Relaxed structures: P42/mnm ZnF2(101) on P21 Te2O5(10-1)

3 cells of ZnF2(101) on 2 of Te2O5(10-1), with [010] along [010]; the film is strained by −0.1% and −1.7% in the plane and +1.0% along its normal. The learned potential PET-MAD placed the film on the substrate, for up to three pairs of terminations. DFT then relaxed up to 6 Å on each side of the interface, with the rest of the substrate held and the rest of the film rigid, and the same atoms of each slab alone.

The interface (84 F, 80 O, 32 Te and 42 Zn atoms), relaxed in r2SCAN+rVV10:
238
Lattice="4.6808 0 0 0 16.6225 0 0 0 51.2" pbc="T T F"
O 3.76 1.357 6.76
O 3.76 9.668 6.76
O 3.308 6.881 7.272
O 3.308 15.192 7.272
Te 4.579 5.398 7.869
Te 4.579 13.709 7.869
Te 4.166 0.156 8.014
Te 4.166 8.467 8.014
O 0.825 7.078 8.315
O 0.825 15.389 8.315
O 1.592 4.603 8.518
O 1.592 12.914 8.518
O 0.818 1.357 8.841
O 0.818 9.668 8.841
O 3.154 0.047 9.62
O 3.154 8.358 9.62
O 3.939 5.278 9.717
O 3.939 13.589 9.717
O 2.861 2.749 9.813
O 2.861 11.06 9.813
Te 2.275 4.508 10.373
Te 2.275 12.819 10.373
Te 1.852 1.221 10.454
Te 1.852 9.532 10.454
O 0.983 8.001 11.096
O 0.983 16.313 11.096
O 0.742 2.595 11.313
O 0.742 10.906 11.313
O 3.051 1.174 12.005
O 3.051 9.486 12.005
O 3.36 4.062 12.157
O 3.36 12.373 12.157
Te 0.009 7.54 12.848
Te 0.009 15.851 12.848
Te 4.176 2.538 12.877
Te 4.176 10.849 12.877
O 0.438 0.985 13.475
O 1.652 6.898 13.469
O 0.438 9.296 13.475
O 1.652 15.209 13.469
O 0.71 3.644 13.844
O 0.71 11.956 13.844
O 3.051 2.309 14.422
O 3.051 10.621 14.422
O 2.779 4.969 14.792
O 3.993 7.367 14.797
O 2.779 13.28 14.792
O 3.993 15.678 14.797
Te 1.836 3.416 15.39
Te 2.35 6.725 15.419
Te 1.836 11.727 15.39
Te 2.35 15.036 15.419
O 0.985 1.897 16.04
O 0.985 10.208 16.04
O 0.724 4.744 16.288
O 0.724 13.055 16.288
O 3.064 3.344 16.907
O 3.064 11.655 16.907
O 3.325 6.191 17.155
O 3.325 14.502 17.155
Te 0.009 1.363 17.776
Te 4.176 4.672 17.806
Te 0.009 9.674 17.776
Te 4.176 12.983 17.806
O 1.652 0.721 18.398
O 0.438 3.119 18.403
O 1.652 9.032 18.398
O 0.438 11.43 18.403
O 0.71 5.778 18.773
O 0.71 14.089 18.773
O 3.051 4.443 19.351
O 3.051 12.754 19.351
O 3.993 1.189 19.726
O 2.779 7.102 19.721
O 3.993 9.501 19.726
O 2.779 15.414 19.721
Te 2.35 0.547 20.348
Te 1.836 5.549 20.318
Te 2.35 8.859 20.348
Te 1.836 13.861 20.318
O 0.998 4.025 20.982
O 1.001 12.333 20.967
O 0.713 6.873 21.213
O 0.724 15.199 21.217
O 3.062 5.486 21.87
O 3.074 13.802 21.86
O 3.328 0.019 22.086
O 3.329 8.341 22.08
Te 4.493 11.861 22.629
Te 4.641 3.524 22.712
Te 4.186 6.831 22.762
Te 4.201 15.145 22.771
O 1.614 2.775 23.296
O 1.395 10.989 23.268
O 0.459 13.552 23.312
O 0.455 5.261 23.369
O 0.769 7.957 23.643
O 0.76 16.278 23.68
O 3.106 6.666 24.346
O 3.091 14.899 24.339
O 3.758 11.758 24.494
O 2.97 0.897 24.648
O 3.984 3.31 24.63
O 2.928 9.324 24.641
Te 2.11 11.006 25.104
Te 2.296 2.615 25.172
Te 1.841 7.84 25.228
Te 1.84 16.037 25.259
O 0.886 9.278 26.05
O 0.962 14.643 26.034
O 1.04 0.834 26.234
O 1.057 6.482 26.151
F 3.163 7.829 26.86
F 3.118 15.994 26.896
F 3.178 10.55 27.12
F 3.386 2.108 27.151
F 3.086 4.773 27.158
F 3.349 13.192 27.165
Zn 4.541 9.17 27.744
Zn 4.546 14.624 27.665
Zn 2.011 6.255 27.861
Zn 1.961 0.827 27.998
Zn 4.26 3.604 28.086
Zn 2.241 11.985 28.139
F 1.06 2.494 28.728
F 1.056 7.927 28.735
F 0.778 10.778 28.685
F 0.678 5.127 28.802
F 1.053 13.453 28.8
F 0.661 16.189 28.759
F 3.038 6.527 29.623
F 3.5 9.302 29.597
F 3.376 14.845 29.612
F 2.978 0.992 29.701
F 3.387 3.764 29.859
F 3.084 12.078 29.892
Zn 2.118 8.115 30.467
Zn 4.47 10.834 30.532
Zn 4.331 16.339 30.511
Zn 2 2.551 30.586
Zn 4.407 5.388 30.56
Zn 2.048 13.7 30.554
F 0.62 1.353 31.311
F 0.703 6.949 31.349
F 1.166 9.678 31.317
F 1.077 4.15 31.39
F 0.711 12.444 31.374
F 1.088 15.252 31.377
F 3.012 2.67 32.345
F 3.466 5.442 32.343
F 3.012 8.211 32.345
F 3.466 10.983 32.343
F 3.012 13.752 32.345
F 3.466 16.523 32.343
Zn 4.409 1.494 33.155
Zn 2.07 4.265 33.156
Zn 4.409 7.035 33.155
Zn 2.07 9.806 33.156
Zn 4.409 12.576 33.155
Zn 2.07 15.347 33.156
F 1.122 0.316 33.97
F 0.676 3.086 33.968
F 1.122 5.857 33.97
F 0.676 8.626 33.968
F 1.122 11.398 33.97
F 0.676 14.167 33.968
F 3.466 1.613 34.972
F 3.012 4.382 34.974
F 3.466 7.154 34.972
F 3.012 9.923 34.974
F 3.466 12.695 34.972
F 3.012 15.464 34.974
Zn 2.07 0.437 35.785
Zn 4.409 3.207 35.784
Zn 2.07 5.978 35.785
Zn 4.409 8.747 35.784
Zn 2.07 11.518 35.785
Zn 4.409 14.288 35.784
F 1.122 2.029 36.6
F 0.676 4.798 36.598
F 1.122 7.57 36.6
F 0.676 10.339 36.598
F 1.122 13.11 36.6
F 0.676 15.88 36.598
F 3.012 0.554 37.603
F 3.466 3.326 37.601
F 3.012 6.095 37.603
F 3.466 8.867 37.601
F 3.012 11.636 37.603
F 3.466 14.408 37.601
Zn 2.07 2.149 38.414
Zn 4.409 4.919 38.414
Zn 2.07 7.69 38.414
Zn 4.409 10.46 38.414
Zn 2.07 13.231 38.414
Zn 4.409 16.001 38.414
F 0.676 0.97 39.227
F 1.122 3.741 39.229
F 0.676 6.511 39.227
F 1.122 9.282 39.229
F 0.676 12.051 39.227
F 1.122 14.823 39.229
F 2.996 2.239 40.239
F 3.485 5.006 40.238
F 2.996 7.78 40.239
F 3.485 10.547 40.238
F 2.996 13.32 40.239
F 3.485 16.088 40.238
Zn 4.379 1.071 41.05
Zn 4.379 6.612 41.05
Zn 4.379 12.153 41.05
Zn 2.101 3.844 41.051
Zn 2.101 9.385 41.051
Zn 2.101 14.925 41.051
F 0.641 2.7 41.765
F 1.159 5.471 41.768
F 0.641 8.241 41.765
F 1.159 11.012 41.768
F 0.641 13.781 41.765
F 1.159 16.553 41.768
F 3.497 1.192 42.931
F 2.986 3.963 42.933
F 3.497 6.732 42.931
F 2.986 9.504 42.933
F 3.497 12.273 42.931
F 2.986 15.044 42.933
Zn 1.934 0.076 43.619
Zn 4.551 2.845 43.616
Zn 1.934 5.617 43.619
Zn 4.551 8.386 43.616
Zn 1.934 11.157 43.619
Zn 4.551 13.927 43.616
F 1.161 1.636 44.415
F 0.641 4.407 44.415
F 1.161 7.177 44.415
F 0.641 9.947 44.415
F 1.161 12.718 44.415
F 0.641 15.488 44.415

The strained slab of P42/mnm ZnF2(101) alone (84 F and 42 Zn atoms), relaxed in r2SCAN+rVV10:
126
Lattice="4.6808 0 0 0 16.6225 0 0 0 30.72" pbc="T T F"
F 3.499 2.012 6.732
F 2.979 4.781 6.732
F 3.497 7.551 6.728
F 2.977 10.321 6.731
F 3.499 13.091 6.731
F 2.978 15.862 6.735
Zn 2.208 0.802 7.53
Zn 4.273 3.572 7.528
Zn 2.209 6.343 7.531
Zn 4.27 9.111 7.526
Zn 2.209 11.881 7.531
Zn 4.272 14.652 7.528
F 1.158 2.457 8.214
F 0.643 5.227 8.214
F 1.156 7.998 8.214
F 0.643 10.763 8.213
F 1.159 13.538 8.215
F 0.643 16.308 8.215
F 2.979 0.948 9.38
F 3.5 3.715 9.381
F 2.978 6.488 9.382
F 3.502 9.256 9.382
F 2.979 12.029 9.381
F 3.5 14.798 9.382
Zn 2.036 2.575 10.097
Zn 4.439 5.347 10.096
Zn 2.038 8.117 10.096
Zn 4.441 10.886 10.095
Zn 2.038 13.658 10.097
Zn 4.439 16.428 10.095
F 0.649 1.412 10.906
F 1.143 4.182 10.906
F 0.652 6.954 10.906
F 1.146 9.723 10.907
F 0.651 12.494 10.905
F 1.144 15.266 10.906
F 3.01 2.675 11.921
F 3.463 5.447 11.919
F 3.01 8.216 11.921
F 3.463 10.988 11.919
F 3.01 13.757 11.921
F 3.463 16.529 11.919
Zn 4.407 1.5 12.732
Zn 2.067 4.271 12.732
Zn 4.407 7.041 12.732
Zn 2.067 9.812 12.732
Zn 4.407 12.581 12.732
Zn 2.067 15.352 12.732
F 1.12 0.322 13.547
F 0.673 3.091 13.545
F 1.12 5.863 13.547
F 0.673 8.632 13.545
F 1.12 11.403 13.547
F 0.673 14.173 13.545
F 3.463 1.619 14.549
F 3.463 7.16 14.549
F 3.463 12.701 14.549
F 3.01 4.388 14.551
F 3.01 9.929 14.551
F 3.01 15.47 14.551
Zn 2.067 0.442 15.361
Zn 4.407 3.212 15.361
Zn 2.067 5.983 15.361
Zn 4.407 8.753 15.361
Zn 2.067 11.524 15.361
Zn 4.407 14.294 15.361
F 1.12 2.034 16.176
F 0.673 4.804 16.174
F 1.12 7.575 16.176
F 0.673 10.344 16.174
F 1.12 13.116 16.176
F 0.673 15.885 16.174
F 3.01 0.56 17.18
F 3.463 3.332 17.178
F 3.01 6.1 17.18
F 3.463 8.872 17.178
F 3.01 11.641 17.18
F 3.463 14.413 17.178
Zn 2.067 2.155 17.991
Zn 4.407 4.925 17.99
Zn 2.067 7.696 17.991
Zn 4.407 10.465 17.99
Zn 2.067 13.236 17.991
Zn 4.407 16.006 17.99
F 0.673 0.975 18.804
F 1.12 3.747 18.806
F 0.673 6.516 18.804
F 1.12 9.287 18.806
F 0.673 12.057 18.804
F 1.12 14.828 18.806
F 2.993 2.244 19.816
F 3.482 5.012 19.815
F 2.993 7.785 19.816
F 3.482 10.553 19.815
F 2.993 13.326 19.816
F 3.482 16.094 19.815
Zn 4.377 1.077 20.627
Zn 2.099 3.849 20.628
Zn 4.377 6.618 20.627
Zn 2.099 9.39 20.628
Zn 4.377 12.159 20.627
Zn 2.099 14.931 20.628
F 0.638 2.705 21.341
F 1.157 5.476 21.344
F 0.638 8.246 21.341
F 1.157 11.017 21.344
F 0.638 13.787 21.341
F 1.157 16.558 21.344
F 3.495 1.197 22.508
F 2.983 3.968 22.509
F 3.495 6.738 22.508
F 2.983 9.509 22.509
F 3.495 12.279 22.508
F 2.983 15.05 22.509
Zn 1.931 0.081 23.196
Zn 4.549 2.851 23.193
Zn 1.931 5.622 23.196
Zn 4.549 8.391 23.193
Zn 1.931 11.163 23.196
Zn 4.549 13.932 23.193
F 1.159 1.642 23.992
F 0.638 4.412 23.991
F 1.159 7.183 23.992
F 0.638 9.953 23.991
F 1.159 12.723 23.992
F 0.638 15.494 23.991
